Relaxed structures from a DFT study of Rh(cod) adsorbed on Rh(111) precovered with 4.0 N per nm²

They can include metastable forms and reference structures, such as a clean host or a free molecule. Learned potentials proposed many of the starting structures, and made any amorphous part.

A slab (C8H12N4Rh65), relaxed in rev-vdW-DF2 with the first 32 atoms held:
89
Lattice="10.7803 0 0 -5.3901 9.336 0 0 0 25" pbc="T T F"
Rh 0 1.556 6
Rh 2.695 1.556 6
Rh 5.39 1.556 6
Rh 8.085 1.556 6
Rh -1.347 3.89 6
Rh 1.347 3.89 6
Rh 4.043 3.89 6
Rh 6.738 3.89 6
Rh -2.695 6.224 6
Rh 0 6.224 6
Rh 2.695 6.224 6
Rh 5.39 6.224 6
Rh -4.043 8.558 6
Rh -1.348 8.558 6
Rh 1.348 8.558 6
Rh 4.043 8.558 6
Rh 1.347 0.778 8.2
Rh 4.043 0.778 8.2
Rh 6.738 0.778 8.2
Rh 9.433 0.778 8.2
Rh 0 3.112 8.2
Rh 2.695 3.112 8.2
Rh 5.39 3.112 8.2
Rh 8.085 3.112 8.2
Rh -1.347 5.446 8.2
Rh 1.347 5.446 8.2
Rh 4.043 5.446 8.2
Rh 6.738 5.446 8.2
Rh -2.695 7.78 8.2
Rh 0 7.78 8.2
Rh 2.695 7.78 8.2
Rh 5.39 7.78 8.2
Rh 1.342 2.335 10.331
Rh 6.736 2.334 10.331
Rh 1.34 7 10.326
Rh 6.733 7.001 10.332
Rh 0.021 0.004 10.372
Rh 5.394 0.004 10.365
Rh 8.088 -0.001 10.375
Rh -1.352 2.348 10.393
Rh 4.039 2.349 10.386
Rh 0.005 4.671 10.375
Rh 2.689 4.662 10.367
Rh 5.399 4.671 10.373
Rh 8.08 4.666 10.371
Rh -1.351 7.012 10.394
Rh 4.046 7.025 10.387
Rh -2.7 9.333 10.373
Rh -1.352 3.942 12.533
Rh 4.039 3.928 12.53
Rh -1.352 8.606 12.534
Rh -0.049 1.516 12.63
Rh 2.718 1.522 12.624
Rh 5.342 1.532 12.632
Rh 8.106 1.528 12.639
Rh 1.338 3.895 12.615
Rh 6.736 3.895 12.615
Rh -2.657 6.192 12.629
Rh 2.741 6.171 12.575
Rh 5.349 6.187 12.642
Rh -4.049 8.558 12.605
Rh 1.322 8.584 12.568
Rh 4.014 8.598 12.573
Rh -0.028 6.195 12.656
N 1.337 2.321 13.662
N 6.724 2.334 13.677
N 1.397 7.02 13.694
N 6.743 6.988 13.666
Rh 2.771 7.83 14.84
H 9.394 0.87 15.248
H 5.406 8.29 15.321
C 9.122 0.092 15.974
H 1.915 5.607 16.024
C 4.57 8.306 16.027
H 0.602 7.578 16.378
H 4.238 5.374 16.494
C 2.429 6.471 16.463
H 7.429 1.224 16.554
C 1.65 7.626 16.694
C 8.148 0.542 17.036
C 3.755 6.15 17.109
C 4.701 7.364 17.211
H 5.739 7 17.252
C 1.989 8.715 17.694
H 8.676 1.143 17.802
H 3.594 5.697 18.107
H 4.53 7.916 18.147
H 1.056 9.104 18.128
H 2.563 8.29 18.529

A slab (C8H12N4Rh65), relaxed in rev-vdW-DF2 with the first 32 atoms held:
89
Lattice="10.7803 0 0 -5.3901 9.336 0 0 0 25" pbc="T T F"
Rh 0 1.556 6
Rh 2.695 1.556 6
Rh 5.39 1.556 6
Rh 8.085 1.556 6
Rh -1.347 3.89 6
Rh 1.347 3.89 6
Rh 4.043 3.89 6
Rh 6.738 3.89 6
Rh -2.695 6.224 6
Rh 0 6.224 6
Rh 2.695 6.224 6
Rh 5.39 6.224 6
Rh -4.043 8.558 6
Rh -1.348 8.558 6
Rh 1.348 8.558 6
Rh 4.043 8.558 6
Rh 1.347 0.778 8.2
Rh 4.043 0.778 8.2
Rh 6.738 0.778 8.2
Rh 9.433 0.778 8.2
Rh 0 3.112 8.2
Rh 2.695 3.112 8.2
Rh 5.39 3.112 8.2
Rh 8.085 3.112 8.2
Rh -1.347 5.446 8.2
Rh 1.347 5.446 8.2
Rh 4.043 5.446 8.2
Rh 6.738 5.446 8.2
Rh -2.695 7.78 8.2
Rh 0 7.78 8.2
Rh 2.695 7.78 8.2
Rh 5.39 7.78 8.2
Rh 1.343 2.336 10.328
Rh 6.731 2.333 10.33
Rh 1.344 7.002 10.33
Rh 6.734 7.003 10.33
Rh 0.005 0.001 10.373
Rh 2.683 0.001 10.366
Rh 8.079 0.002 10.374
Rh 4.038 2.349 10.39
Rh -1.352 2.35 10.389
Rh 0.004 4.665 10.372
Rh 2.691 4.667 10.374
Rh 5.399 4.669 10.37
Rh 8.078 4.67 10.371
Rh -1.353 7.019 10.387
Rh 4.04 7.015 10.389
Rh 0.002 9.335 10.378
Rh -1.348 3.941 12.528
Rh 4.042 3.936 12.532
Rh -1.368 8.614 12.549
Rh 4.032 8.608 12.533
Rh -0.043 1.526 12.632
Rh 2.719 1.526 12.622
Rh 5.351 1.533 12.629
Rh 8.115 1.527 12.624
Rh 1.348 3.893 12.615
Rh 6.739 3.896 12.613
Rh -2.668 6.195 12.629
Rh -0.03 6.19 12.616
Rh 2.734 6.184 12.631
Rh 5.347 6.191 12.627
Rh -4.048 8.562 12.612
Rh 1.349 8.557 12.616
N 1.339 2.322 13.672
N 6.74 2.331 13.669
N 1.382 6.977 13.741
N 6.718 6.992 13.668
Rh -0.148 7.791 14.767
H 4.838 1.094 15.252
H -2.318 6.341 15.43
H 2.632 0.342 15.741
C 4.739 0.228 15.917
H -0.185 5.361 15.862
H 6.868 0.127 16.058
C -1.648 6.909 16.084
C -0.383 6.334 16.33
C 0.546 9.014 16.421
C 3.363 0.05 16.513
H -3.412 7.776 16.922
C -2.325 7.942 16.965
H 1.552 6.317 17.194
H 3.221 0.761 17.352
C 0.553 6.697 17.458
C 0.644 8.216 17.709
H -2.026 7.789 18.013
H 1.603 8.441 18.198
H 0.255 6.167 18.383
H -0.143 8.543 18.405

A slab (C8H12N4Rh65), relaxed in rev-vdW-DF2 with the first 32 atoms held:
89
Lattice="10.7803 0 0 -5.3901 9.336 0 0 0 25" pbc="T T F"
Rh 0 1.556 6
Rh 2.695 1.556 6
Rh 5.39 1.556 6
Rh 8.085 1.556 6
Rh -1.347 3.89 6
Rh 1.347 3.89 6
Rh 4.043 3.89 6
Rh 6.738 3.89 6
Rh -2.695 6.224 6
Rh 0 6.224 6
Rh 2.695 6.224 6
Rh 5.39 6.224 6
Rh -4.043 8.558 6
Rh -1.348 8.558 6
Rh 1.348 8.558 6
Rh 4.043 8.558 6
Rh 1.347 0.778 8.2
Rh 4.043 0.778 8.2
Rh 6.738 0.778 8.2
Rh 9.433 0.778 8.2
Rh 0 3.112 8.2
Rh 2.695 3.112 8.2
Rh 5.39 3.112 8.2
Rh 8.085 3.112 8.2
Rh -1.347 5.446 8.2
Rh 1.347 5.446 8.2
Rh 4.043 5.446 8.2
Rh 6.738 5.446 8.2
Rh -2.695 7.78 8.2
Rh 0 7.78 8.2
Rh 2.695 7.78 8.2
Rh 5.39 7.78 8.2
Rh 1.346 2.331 10.327
Rh 6.734 2.332 10.332
Rh -4.044 7.004 10.331
Rh 1.342 7.002 10.331
Rh 5.398 0.002 10.372
Rh 8.079 -0.001 10.373
Rh 4.039 2.343 10.393
Rh -1.357 2.357 10.392
Rh -0.002 4.671 10.37
Rh 2.696 4.67 10.363
Rh 5.4 4.667 10.373
Rh 8.068 4.67 10.373
Rh -1.349 7.016 10.394
Rh 4.04 7.018 10.387
Rh -5.381 9.335 10.369
Rh -2.697 9.335 10.375
Rh 4.037 3.938 12.531
Rh -1.353 8.611 12.535
Rh 4.038 8.596 12.532
Rh -0.06 1.505 12.6
Rh 5.337 1.526 12.634
Rh 8.11 1.52 12.629
Rh -1.33 3.927 12.571
Rh 1.367 3.92 12.552
Rh 6.739 3.892 12.606
Rh -2.659 6.185 12.628
Rh -0.035 6.195 12.643
Rh 2.73 6.2 12.626
Rh 5.353 6.19 12.629
Rh -4.038 8.563 12.612
Rh 1.342 8.564 12.614
Rh 2.707 1.529 12.651
N 6.724 2.319 13.665
N 1.284 2.358 13.693
N 1.353 7.003 13.675
N 6.736 6.991 13.662
Rh -0.013 3.281 14.846
H -1.387 5.594 15.205
H 8.121 3.589 15.342
H 2.419 3.397 15.925
C -1.807 3.678 16.025
C -1.065 4.866 15.96
H 1.792 5.672 16.246
C 1.444 3.59 16.39
H 1.094 1.481 16.477
C 0.669 2.459 16.733
H 8.557 1.749 16.795
C 1.28 4.985 16.939
H -0.238 6.522 17.031
C -0.193 5.423 17.07
C 8.961 2.7 17.176
C -0.425 2.448 17.785
H 1.803 5.078 17.911
H 8.253 3.044 17.956
H -0.605 5.13 18.047
H -0.427 1.471 18.289
H -0.2 3.194 18.562
